Relaxed structures: CdInPS

In CdInPS, one Cd atom in 7 was replaced by Cu or Au. All runs used one cell of 28 atoms, in which the atoms and the lattice relaxed.

CdInPS (R3m), relaxed in r2SCAN (VASP):
{"group": "R3m", "cell": {"a": 4.164, "c": 20.473}, "sites": [["Cd", "3a", 0, 0, 0.9999], ["In", "3a", 0, 0, 0.5036], ["P", "3a", 0, 0, 0.8758], ["S", "3a", 0, 0, 0.3797]]}

CdInPS (R3m), relaxed in vdW-DF3-opt1 (Quantum ESPRESSO):
{"group": "R3m", "cell": {"a": 4.148, "c": 20.37}, "sites": [["Cd", "3a", 0, 0, 0.0002], ["In", "3a", 0, 0, 0.5035], ["P", "3a", 0, 0, 0.8761], ["S", "3a", 0, 0, 0.3792]]}

Cu substituting for Cd in CdInPS (R3m), 1 in 7, relaxed in r2SCAN (VASP):
{"group": "R3", "cell": {"a": 10.932, "c": 20.266}, "sites": [["Cd", "9b", 0.0521, 0.244, 0.6653], ["Cd", "9b", 0.1389, 0.7166, 0.9998], ["Cu", "3a", 0, 0, 0.9989], ["In", "3a", 0, 0, 0.4972], ["In", "9b", 0.0463, 0.2324, 0.1611], ["In", "9b", 0.1447, 0.7139, 0.5001], ["P", "3a", 0, 0, 0.1115], ["P", "9b", 0.0477, 0.2382, 0.7906], ["P", "9b", 0.1407, 0.7129, 0.1251], ["S", "3a", 0, 0, 0.6215], ["S", "9b", 0.0486, 0.2362, 0.2862], ["S", "9b", 0.1575, 0.7106, 0.6243]]}

Cu substituting for Cd in CdInPS (R3m), 1 in 7, relaxed in PBEsol (GPAW):
{"group": "R3", "cell": {"a": 10.828, "c": 20.124}, "sites": [["Cd", "9b", 0.0499, 0.8055, 0.6674], ["Cd", "9b", 0.142, 0.4227, 0.0018], ["Cu", "3a", 0, 0, 0.002], ["In", "3a", 0, 0, 0.5025], ["In", "9b", 0.0474, 0.8111, 0.1661], ["In", "9b", 0.1478, 0.4353, 0.5047], ["P", "3a", 0, 0, 0.8895], ["P", "9b", 0.0468, 0.8075, 0.5424], ["P", "9b", 0.1429, 0.4284, 0.8768], ["S", "3a", 0, 0, 0.3779], ["S", "9b", 0.0439, 0.8241, 0.0419], ["S", "9b", 0.1453, 0.43, 0.3794]]}

Cu substituting for Cd in CdInPS (R3m), 1 in 7, relaxed in vdW-DF3-opt1 (Quantum ESPRESSO):
{"group": "R3", "cell": {"a": 10.871, "c": 20.211}, "sites": [["Cd", "9b", 0.053, 0.2443, 0.6649], ["Cd", "9b", 0.1385, 0.7166, 0.9996], ["Cu", "3a", 0, 0, 0.9982], ["In", "3a", 0, 0, 0.4974], ["In", "9b", 0.0455, 0.2309, 0.1619], ["In", "9b", 0.1445, 0.714, 0.5006], ["P", "3a", 0, 0, 0.11], ["P", "9b", 0.0478, 0.2382, 0.79], ["P", "9b", 0.1408, 0.7136, 0.1246], ["S", "3a", 0, 0, 0.6218], ["S", "9b", 0.0486, 0.2365, 0.2869], ["S", "9b", 0.1583, 0.7102, 0.6247]]}

Au substituting for Cd in CdInPS (R3m), 1 in 7, spin-polarized, relaxed in r2SCAN (VASP) (doubtful: two programs disagree under PBEsol):
{"group": "R3", "cell": {"a": 10.975, "c": 20.45}, "sites": [["Au", "3a", 0, 0, 0.9898], ["Cd", "9b", 0.0493, 0.8068, 0.6678], ["Cd", "9b", 0.1434, 0.4247, 0.0013], ["In", "3a", 0, 0, 0.5036], ["In", "9b", 0.0476, 0.8102, 0.1689], ["In", "9b", 0.1423, 0.4284, 0.5035], ["P", "3a", 0, 0, 0.8767], ["P", "9b", 0.0472, 0.8089, 0.5433], ["P", "9b", 0.1433, 0.4289, 0.8769], ["S", "3a", 0, 0, 0.38], ["S", "9b", 0.046, 0.815, 0.0462], ["S", "9b", 0.1433, 0.4283, 0.3797]]}

Au substituting for Cd in CdInPS (R3m), 1 in 7, spin-polarized, relaxed in PBEsol (GPAW) (doubtful: two programs disagree under PBEsol):
{"group": "R3", "cell": {"a": 10.886, "c": 20.26}, "sites": [["Au", "3a", 0, 0, 0.9931], ["Cd", "9b", 0.0485, 0.8069, 0.6681], ["Cd", "9b", 0.1436, 0.4253, 0.0015], ["In", "3a", 0, 0, 0.5033], ["In", "9b", 0.0479, 0.81, 0.1686], ["In", "9b", 0.1428, 0.4292, 0.5032], ["P", "3a", 0, 0, 0.878], ["P", "9b", 0.0476, 0.8091, 0.5438], ["P", "9b", 0.1435, 0.4289, 0.8772], ["S", "3a", 0, 0, 0.3792], ["S", "9b", 0.0462, 0.8141, 0.0453], ["S", "9b", 0.1427, 0.4282, 0.3788]]}
